Relaxed surfaces of YPtP (P-6m2)

Miller indices refer to the conventional cell with roughly a = 4.1 Å, c = 3.9 Å. A slab's termination, or an adsorbate's site, needn't be the most stable one. Unless it was free, the lattice is the bulk crystal's, which may come from another functional.

A (10-11) slab (3 P, 3 Pt and 3 Y atoms), relaxed in RPBE with the first 5 atoms held:
9
Lattice="4.1456 0 0 2.0728 5.3413 0 0 0 21.5025" pbc="T T F"
Pt 2.073 0.513 6.652
Y 4.146 2.702 7.017
P 2.073 4.911 6.97
Pt 2.073 3.588 9.058
Y 2.073 0.515 9.501
P 4.146 2.671 9.923
Pt 4.146 1.159 11.779
Y 2.073 3.451 12.03
P 2.073 0.21 12.454

A (10-11) slab with C added as an adsorbate (1 C, 6 P, 6 Pt and 6 Y atoms), relaxed in RPBE with the first 10 atoms held:
19
Lattice="2.0728 5.3413 0 -6.2184 5.3413 0 0 0 21.5025" pbc="T T F"
P -4.146 5.63 6.549
P 0 5.63 6.549
Y -2.073 3.517 6.962
Y -4.146 8.858 6.962
Pt 0 1.226 7.233
Pt -2.073 6.567 7.233
P 0 2.783 9.058
P -2.073 8.125 9.058
Y -4.146 5.856 9.501
Y 0 5.856 9.501
Pt -4.157 9.07 9.878
Pt -2.071 3.628 9.993
P -4.188 10.487 11.894
Y 0.199 2.792 12.034
Y -2.281 8.068 11.959
P -1.952 4.654 12.22
Pt -4.028 5.725 12.393
Pt -0.08 6.116 12.455
C -2.076 2.887 12.574

A (10-11) slab with C added as an adsorbate (1 C, 6 P, 6 Pt and 6 Y atoms), relaxed in RPBE with the first 10 atoms held:
19
Lattice="2.0728 5.3413 0 -6.2184 5.3413 0 0 0 21.5025" pbc="T T F"
P -4.146 5.63 6.549
P 0 5.63 6.549
Y -2.073 3.517 6.962
Y -4.146 8.858 6.962
Pt 0 1.226 7.233
Pt -2.073 6.567 7.233
P 0 2.783 9.058
P -2.073 8.125 9.058
Y -4.146 5.856 9.501
Y 0 5.856 9.501
Pt -4.151 9.06 9.876
Pt -2.08 3.559 10.045
Y 0.153 2.704 11.998
Y -2.242 8.37 12.037
P -4.158 10.448 11.979
Pt -0.034 6.082 12.342
Pt -4.054 6.029 12.407
P -1.984 4.33 12.477
C -2.048 6.104 12.693

A (10-11) slab with CH3 added as an adsorbate (1 C, 3 H, 6 P, 6 Pt and 6 Y atoms), relaxed in RPBE with the first 10 atoms held:
22
Lattice="2.0728 5.3413 0 -6.2184 5.3413 0 0 0 21.5025" pbc="T T F"
P -4.146 5.63 6.549
P 0 5.63 6.549
Y -2.073 3.517 6.962
Y -4.146 8.858 6.962
Pt 0 1.226 7.233
Pt -2.073 6.567 7.233
P 0 2.783 9.058
P -2.073 8.125 9.058
Y -4.146 5.856 9.501
Y 0 5.856 9.501
Pt -2.065 3.665 9.941
Pt -4.144 9.007 9.939
P -2.193 5.035 11.921
P -4.064 10.454 11.851
Y 0.027 2.73 12.016
Y -2.096 8.193 11.996
Pt -0.041 5.836 12.313
Pt -4.079 6.139 12.716
C -5.041 7.379 14.242
H -4.909 8.481 14.238
H 0.093 1.809 14.367
H -4.578 7.041 15.178

A (10-11) slab with CH3 added as an adsorbate (1 C, 3 H, 6 P, 6 Pt and 6 Y atoms), relaxed in RPBE with the first 10 atoms held:
22
Lattice="2.0728 5.3413 0 -6.2184 5.3413 0 0 0 21.5025" pbc="T T F"
P -4.146 5.63 6.549
P 0 5.63 6.549
Y -2.073 3.517 6.962
Y -4.146 8.858 6.962
Pt 0 1.226 7.233
Pt -2.073 6.567 7.233
P 0 2.783 9.058
P -2.073 8.125 9.058
Y -4.146 5.856 9.501
Y 0 5.856 9.501
Pt -4.147 9.01 9.928
Pt -2.07 3.655 9.953
P -4.054 10.487 11.814
Y 0.026 2.75 11.998
P -2.169 4.981 11.96
Y -2.122 8.194 12.027
Pt -0.029 5.857 12.31
Pt -4.11 6.119 12.643
C -4.209 7.679 14.165
H 1.136 3.027 14.255
H -3.361 8.388 14.306
H -4.233 7.073 15.085

A (10-11) slab with CH3 added as an adsorbate (1 C, 3 H, 6 P, 6 Pt and 6 Y atoms), relaxed in RPBE with the first 10 atoms held:
22
Lattice="2.0728 5.3413 0 -6.2184 5.3413 0 0 0 21.5025" pbc="T T F"
Pt -4.146 5.854 6.652
Pt 0 5.854 6.652
Y 0 2.702 7.017
P -2.073 4.911 6.97
Y -2.073 8.043 7.017
P -4.146 10.252 6.97
Pt -2.073 3.588 9.058
Pt -4.146 8.929 9.058
Y -4.146 5.856 9.501
Y 0 5.856 9.501
P -2.074 7.98 9.922
P 0.001 2.695 9.976
Pt -0.043 1.081 11.783
Pt -2.03 6.429 11.792
Y -2.124 3.406 11.984
Y -4.087 8.726 12.006
P -4.147 5.503 12.477
P 0.003 5.56 12.731
C 0.006 5.787 14.621
H 0.019 6.849 14.908
H -0.898 5.334 15.052
H 0.9 5.313 15.051

A (10-11) slab (6 P, 6 Pt and 6 Y atoms), relaxed in RPBE with the first 10 atoms held:
18
Lattice="2.0728 5.3413 0 -6.2184 5.3413 0 0 0 21.5025" pbc="T T F"
P -4.146 5.63 6.549
P 0 5.63 6.549
Y -2.073 3.517 6.962
Y -4.146 8.858 6.962
Pt 0 1.226 7.233
Pt -2.073 6.567 7.233
P 0 2.783 9.058
P -2.073 8.125 9.058
Y -4.146 5.856 9.501
Y 0 5.856 9.501
Pt -2.073 3.676 9.975
Pt -4.146 9.019 9.975
Y -0.002 2.751 11.98
P -2.078 4.975 12.047
Y -2.075 8.093 11.979
P -4.149 10.325 12.038
Pt -4.148 5.914 12.369
Pt -0.005 5.911 12.368
